Relaxed structures: Pnma TlAgTe(100) on P-3m1 AgScSe2(10-12)

2 cells of TlAgTe(100) on 2 of AgScSe2(10-12), with [001] along [1-210]; the film is strained by −0.8% and −3.4% in the plane and +3.1% along its normal. The learned potential PET-MAD placed the film on the substrate, for up to three pairs of terminations. DFT then relaxed up to 6 Å on each side of the interface, with the rest of the substrate held and the rest of the film rigid, and the same atoms of each slab alone.

The interface (44 Ag, 20 Sc, 40 Se, 24 Te and 24 Tl atoms), relaxed in r2SCAN+rVV10:
152
Lattice="7.7702 0 0 0 9.4193 0 0 0 64" pbc="T T F"
Se 1.942 3.783 7.261
Se 5.827 3.783 7.261
Se 1.943 0.106 7.617
Se 5.828 0.106 7.617
Sc 3.883 1.993 7.722
Sc 7.768 1.993 7.722
Ag 1.937 6.944 7.948
Ag 5.822 6.944 7.948
Se 3.883 6.162 9.642
Se 7.768 6.162 9.642
Ag 3.879 9.019 9.759
Ag 7.764 9.019 9.759
Sc 1.941 4.293 9.876
Sc 5.826 4.293 9.876
Se 0.001 2.423 10.285
Se 3.886 2.423 10.285
Se 1.942 8.6 11.964
Se 5.828 8.6 11.964
Ag 1.942 2.013 12.278
Ag 5.828 2.013 12.278
Sc 0 6.723 12.278
Sc 3.885 6.723 12.278
Se 1.942 4.845 12.591
Se 5.828 4.845 12.591
Se 0 1.584 14.318
Se 3.885 1.584 14.318
Ag 0 4.417 14.632
Ag 3.885 4.417 14.632
Sc 1.942 9.126 14.632
Sc 5.828 9.126 14.632
Se 0 7.249 14.946
Se 3.885 7.249 14.946
Se 1.942 3.988 16.673
Se 5.828 3.988 16.673
Sc 0 2.111 16.986
Sc 3.885 2.111 16.986
Ag 1.942 6.82 16.986
Ag 5.828 6.82 16.986
Se 1.942 0.233 17.3
Se 5.828 0.233 17.3
Se 0 6.391 19.027
Se 3.885 6.391 19.027
Sc 1.942 4.514 19.341
Sc 5.828 4.514 19.341
Ag 0 9.224 19.341
Ag 3.885 9.224 19.341
Se 0 2.637 19.654
Se 3.885 2.637 19.654
Se 1.942 8.795 21.381
Se 5.828 8.795 21.381
Ag 1.942 2.208 21.695
Ag 5.828 2.208 21.695
Sc 0 6.918 21.695
Sc 3.885 6.918 21.695
Se 1.942 5.041 22.009
Se 5.828 5.041 22.009
Se 0 1.78 23.736
Se 3.885 1.78 23.736
Ag 0 4.612 24.049
Ag 3.885 4.612 24.049
Sc 1.942 9.322 24.049
Sc 5.828 9.322 24.049
Se 3.882 7.452 24.386
Se 7.759 7.453 24.363
Se 1.946 4.185 25.911
Se 5.819 4.199 26.111
Sc 3.898 2.295 26.383
Sc 7.764 2.308 26.421
Ag 5.802 6.996 26.46
Ag 1.85 7.15 26.495
Se 1.934 0.473 26.74
Se 5.852 0.448 26.756
Sc 1.912 4.719 28.393
Se 0.004 6.635 28.513
Se 3.839 6.64 28.574
Ag 3.887 9.346 28.732
Sc 5.848 4.74 28.781
Se 0.027 2.942 29.035
Se 3.816 2.914 29.024
Ag 6.695 8.899 29.277
Tl 1.552 0.617 30.5
Tl 1.748 5.254 31.214
Ag 4.167 7.509 31.245
Te 5.716 0.384 31.663
Ag 4.255 2.779 31.821
Te 5.725 5.158 31.82
Te 1.794 2.689 33.213
Te 1.928 7.538 33.21
Ag 0.139 0.331 33.405
Ag 0.103 5.162 33.596
Tl 5.958 7.523 34.332
Tl 6.113 2.711 34.493
Tl 3.536 0.435 34.982
Tl 3.542 5.077 34.954
Ag 1.574 2.717 36.222
Ag 1.574 7.427 36.222
Te 0.068 0.358 36.396
Te 0.068 5.068 36.396
Te 3.951 2.712 37.647
Te 3.951 7.422 37.647
Ag 5.459 0.361 37.819
Ag 5.459 5.07 37.819
Tl 7.367 2.708 39.144
Tl 7.367 7.418 39.144
Tl 2.242 0.338 39.397
Tl 2.242 5.048 39.397
Ag 4.155 2.687 40.724
Ag 4.155 7.396 40.724
Te 5.663 0.337 40.892
Te 5.663 5.047 40.892
Te 1.778 2.692 42.147
Te 1.778 7.401 42.147
Ag 0.266 0.333 42.321
Ag 0.266 5.042 42.321
Tl 6.127 2.696 43.644
Tl 6.127 7.406 43.644
Tl 3.483 0.358 43.892
Tl 3.483 5.067 43.892
Ag 1.574 2.717 45.218
Ag 1.574 7.427 45.218
Te 0.068 0.358 45.392
Te 0.068 5.068 45.392
Te 3.951 2.712 46.643
Te 3.951 7.422 46.643
Ag 5.459 0.361 46.815
Ag 5.459 5.07 46.815
Tl 7.367 2.708 48.139
Tl 7.367 7.418 48.139
Tl 2.242 0.338 48.393
Tl 2.242 5.048 48.393
Ag 4.155 2.687 49.72
Ag 4.155 7.396 49.72
Te 5.663 0.337 49.888
Te 5.663 5.047 49.888
Te 1.778 2.692 51.143
Te 1.778 7.401 51.143
Ag 0.266 0.333 51.317
Ag 0.266 5.042 51.317
Tl 6.107 2.689 52.653
Tl 6.107 7.399 52.653
Tl 3.501 0.336 52.823
Tl 3.501 5.045 52.823
Ag 1.805 2.693 54.111
Ag 1.805 7.402 54.111
Te 0.143 0.339 54.382
Te 0.143 5.049 54.382
Ag 5.242 0.34 55.296
Ag 5.242 5.05 55.296
Te 3.957 2.694 55.859
Te 3.957 7.404 55.859
Tl 7.407 2.689 56.714
Tl 7.407 7.399 56.714

The strained slab of Pnma TlAgTe(100) alone (24 Ag, 24 Te and 24 Tl atoms), relaxed in r2SCAN+rVV10:
72
Lattice="7.7702 0 0 0 9.4193 0 0 0 40.32" pbc="T T F"
Tl 2.257 0.374 7.289
Tl 2.257 5.084 7.289
Te 5.498 0.377 8.105
Te 5.498 5.086 8.105
Ag 4.184 2.732 8.649
Ag 4.184 7.441 8.649
Te 1.543 2.728 9.587
Te 1.543 7.438 9.587
Ag 7.705 0.373 9.772
Ag 7.705 5.083 9.772
Tl 6.016 2.73 11.107
Tl 6.016 7.439 11.107
Tl 3.4 0.376 11.282
Tl 3.4 5.086 11.282
Ag 1.491 2.735 12.617
Ag 1.491 7.444 12.617
Te 7.755 0.376 12.791
Te 7.755 5.086 12.791
Te 3.868 2.73 14.042
Te 3.868 7.44 14.042
Ag 5.376 0.378 14.213
Ag 5.376 5.088 14.213
Tl 7.284 2.726 15.538
Tl 7.284 7.435 15.538
Tl 2.159 0.356 15.792
Tl 2.159 5.065 15.792
Ag 4.072 2.704 17.119
Ag 4.072 7.414 17.119
Te 5.58 0.355 17.287
Te 5.58 5.064 17.287
Te 1.695 2.709 18.541
Te 1.695 7.419 18.541
Ag 0.183 0.35 18.716
Ag 0.183 5.06 18.716
Tl 6.044 2.714 20.039
Tl 6.044 7.424 20.039
Tl 3.4 0.375 20.287
Tl 3.4 5.085 20.287
Ag 1.491 2.735 21.613
Ag 1.491 7.444 21.613
Te 7.755 0.376 21.786
Te 7.755 5.086 21.786
Te 3.868 2.73 23.038
Te 3.868 7.44 23.038
Ag 5.376 0.378 23.209
Ag 5.376 5.088 23.209
Tl 7.284 2.726 24.534
Tl 7.284 7.435 24.534
Tl 2.159 0.356 24.788
Tl 2.159 5.065 24.788
Ag 4.072 2.704 26.115
Ag 4.072 7.414 26.115
Te 5.58 0.355 26.283
Te 5.58 5.064 26.283
Te 1.695 2.709 27.537
Te 1.695 7.419 27.537
Ag 0.183 0.35 27.711
Ag 0.183 5.06 27.711
Tl 6.024 2.707 29.048
Tl 6.024 7.416 29.048
Tl 3.418 0.353 29.218
Tl 3.418 5.063 29.218
Ag 1.722 2.71 30.506
Ag 1.722 7.42 30.506
Te 0.06 0.357 30.776
Te 0.06 5.067 30.776
Ag 5.159 0.358 31.69
Ag 5.159 5.067 31.69
Te 3.874 2.712 32.254
Te 3.874 7.421 32.254
Tl 7.324 2.707 33.108
Tl 7.324 7.416 33.108

The interface (44 Ag, 20 Sc, 40 Se, 24 Te and 24 Tl atoms), relaxed in r2SCAN+rVV10:
152
Lattice="7.7702 0 0 0 9.4193 0 0 0 64" pbc="T T F"
Se 1.942 3.783 7.083
Se 5.827 3.783 7.083
Se 1.943 0.106 7.439
Se 5.828 0.106 7.439
Sc 3.883 1.993 7.544
Sc 7.768 1.993 7.544
Ag 1.937 6.944 7.77
Ag 5.822 6.944 7.77
Se 3.883 6.162 9.464
Se 7.768 6.162 9.464
Ag 3.879 9.019 9.581
Ag 7.764 9.019 9.581
Sc 1.941 4.293 9.697
Sc 5.826 4.293 9.697
Se 0.001 2.423 10.107
Se 3.886 2.423 10.107
Se 1.942 8.6 11.786
Se 5.828 8.6 11.786
Ag 1.942 2.013 12.1
Ag 5.828 2.013 12.1
Sc 0 6.723 12.1
Sc 3.885 6.723 12.1
Se 1.942 4.845 12.413
Se 5.828 4.845 12.413
Se 0 1.584 14.14
Se 3.885 1.584 14.14
Ag 0 4.417 14.454
Ag 3.885 4.417 14.454
Sc 1.942 9.126 14.454
Sc 5.828 9.126 14.454
Se 0 7.249 14.768
Se 3.885 7.249 14.768
Se 1.942 3.988 16.494
Se 5.828 3.988 16.494
Sc 0 2.111 16.808
Sc 3.885 2.111 16.808
Ag 1.942 6.82 16.808
Ag 5.828 6.82 16.808
Se 1.942 0.233 17.122
Se 5.828 0.233 17.122
Se 0 6.391 18.849
Se 3.885 6.391 18.849
Sc 1.942 4.514 19.163
Sc 5.828 4.514 19.163
Ag 0 9.224 19.163
Ag 3.885 9.224 19.163
Se 0 2.637 19.476
Se 3.885 2.637 19.476
Se 1.942 8.795 21.203
Se 5.828 8.795 21.203
Ag 1.942 2.208 21.517
Ag 5.828 2.208 21.517
Sc 0 6.918 21.517
Sc 3.885 6.918 21.517
Se 1.942 5.041 21.831
Se 5.828 5.041 21.831
Se 0 1.78 23.557
Se 3.885 1.78 23.557
Ag 0 4.612 23.871
Ag 3.885 4.612 23.871
Sc 1.942 9.322 23.871
Sc 5.828 9.322 23.871
Se 7.762 7.449 24.208
Se 3.874 7.456 24.157
Se 5.861 4.204 25.815
Se 1.926 4.161 25.938
Sc 0.026 2.295 26.236
Sc 3.873 2.343 26.252
Ag 1.695 6.925 26.255
Ag 5.872 7.101 26.292
Se 5.789 0.475 26.515
Se 1.979 0.447 26.564
Se 3.791 6.578 27.968
Ag 7.687 8.97 28.123
Sc 5.794 4.677 28.339
Sc 2.023 4.7 28.721
Se 7.699 6.495 28.777
Se 3.98 2.877 28.866
Se 7.768 2.917 28.862
Ag 2.705 8.885 29.022
Tl 5.914 0.871 30.338
Tl 4.727 7.237 30.754
Ag 0.91 7.389 31.29
Ag 0.965 2.7 31.546
Te 2.426 0.317 31.601
Te 2.451 5.052 31.688
Te 6.317 2.651 32.977
Ag 4.932 5.1 33.102
Te 6.612 7.416 33.246
Ag 4.755 0.195 33.274
Tl 3.062 2.718 34.409
Tl 2.882 7.341 34.492
Tl 0.406 0.439 34.782
Tl 0.346 4.921 34.786
Ag 6.16 2.653 36.089
Ag 6.16 7.363 36.089
Te 4.654 0.294 36.263
Te 4.654 5.004 36.263
Te 0.767 2.648 37.514
Te 0.767 7.358 37.514
Ag 2.275 0.296 37.685
Ag 2.275 5.006 37.685
Tl 4.182 2.644 39.01
Tl 4.182 7.353 39.01
Tl 6.828 0.274 39.264
Tl 6.828 4.984 39.264
Ag 0.97 2.623 40.591
Ag 0.97 7.332 40.591
Te 2.479 0.273 40.759
Te 2.479 4.983 40.759
Te 6.364 2.628 42.014
Te 6.364 7.337 42.014
Ag 4.852 0.268 42.188
Ag 4.852 4.978 42.188
Tl 2.942 2.632 43.511
Tl 2.942 7.342 43.511
Tl 0.299 0.293 43.759
Tl 0.299 5.003 43.759
Ag 6.16 2.653 45.085
Ag 6.16 7.363 45.085
Te 4.654 0.294 45.259
Te 4.654 5.004 45.259
Te 0.767 2.648 46.51
Te 0.767 7.358 46.51
Ag 2.275 0.296 46.681
Ag 2.275 5.006 46.681
Tl 4.182 2.644 48.006
Tl 4.182 7.353 48.006
Tl 6.828 0.274 48.26
Tl 6.828 4.984 48.26
Ag 0.97 2.623 49.587
Ag 0.97 7.332 49.587
Te 2.479 0.273 49.755
Te 2.479 4.983 49.755
Te 6.364 2.628 51.009
Te 6.364 7.337 51.009
Ag 4.852 0.268 51.184
Ag 4.852 4.978 51.184
Tl 2.924 2.623 52.522
Tl 2.924 7.333 52.522
Tl 0.262 0.272 52.659
Tl 0.262 4.981 52.659
Ag 6.176 2.626 54.092
Ag 6.176 7.335 54.092
Te 4.626 0.27 54.23
Te 4.626 4.98 54.23
Ag 2.08 0.282 55.232
Ag 2.08 4.992 55.232
Te 0.7 2.637 55.675
Te 0.7 7.347 55.675
Tl 6.517 0.281 56.9
Tl 6.517 4.991 56.9

The strained slab of Pnma TlAgTe(100) alone (24 Ag, 24 Te and 24 Tl atoms), relaxed in r2SCAN+rVV10:
72
Lattice="7.7702 0 0 0 9.4193 0 0 0 40.32" pbc="T T F"
Tl 4.432 2.665 6.905
Tl 4.433 7.37 6.905
Te 2.462 0.306 8.117
Te 2.459 5.016 8.121
Ag 1.114 2.661 8.61
Ag 1.114 7.373 8.609
Te 6.31 2.653 9.554
Te 6.311 7.363 9.554
Ag 4.761 0.297 9.669
Ag 4.76 5.007 9.671
Tl 2.933 2.654 11.137
Tl 2.932 7.365 11.137
Tl 0.245 0.3 11.253
Tl 0.246 5.01 11.253
Ag 6.105 2.66 12.612
Ag 6.105 7.369 12.612
Te 4.599 0.301 12.786
Te 4.599 5.011 12.786
Te 0.712 2.655 14.037
Te 0.712 7.364 14.037
Ag 2.22 0.303 14.208
Ag 2.22 5.013 14.208
Tl 4.127 2.65 15.533
Tl 4.127 7.36 15.533
Tl 6.773 0.281 15.787
Tl 6.773 4.99 15.787
Ag 0.915 2.629 17.114
Ag 0.915 7.339 17.114
Te 2.424 0.28 17.282
Te 2.424 4.989 17.282
Te 6.309 2.634 18.537
Te 6.309 7.344 18.537
Ag 4.797 0.275 18.711
Ag 4.797 4.984 18.711
Tl 2.887 2.639 20.034
Tl 2.887 7.348 20.034
Tl 0.244 0.3 20.282
Tl 0.244 5.009 20.282
Ag 6.105 2.66 21.608
Ag 6.105 7.369 21.608
Te 4.599 0.301 21.782
Te 4.599 5.011 21.782
Te 0.712 2.655 23.033
Te 0.712 7.364 23.033
Ag 2.22 0.303 23.204
Ag 2.22 5.013 23.204
Tl 4.127 2.65 24.529
Tl 4.127 7.36 24.529
Tl 6.773 0.281 24.783
Tl 6.773 4.99 24.783
Ag 0.915 2.629 26.11
Ag 0.915 7.339 26.11
Te 2.424 0.28 26.278
Te 2.424 4.989 26.278
Te 6.309 2.634 27.532
Te 6.309 7.344 27.532
Ag 4.797 0.275 27.707
Ag 4.797 4.984 27.707
Tl 2.869 2.629 29.045
Tl 2.869 7.339 29.045
Tl 0.207 0.278 29.182
Tl 0.207 4.988 29.182
Ag 6.121 2.632 30.615
Ag 6.121 7.342 30.615
Te 4.571 0.277 30.753
Te 4.571 4.987 30.753
Ag 2.025 0.288 31.755
Ag 2.025 4.998 31.755
Te 0.645 2.644 32.198
Te 0.645 7.353 32.198
Tl 6.462 0.288 33.422
Tl 6.462 4.997 33.422
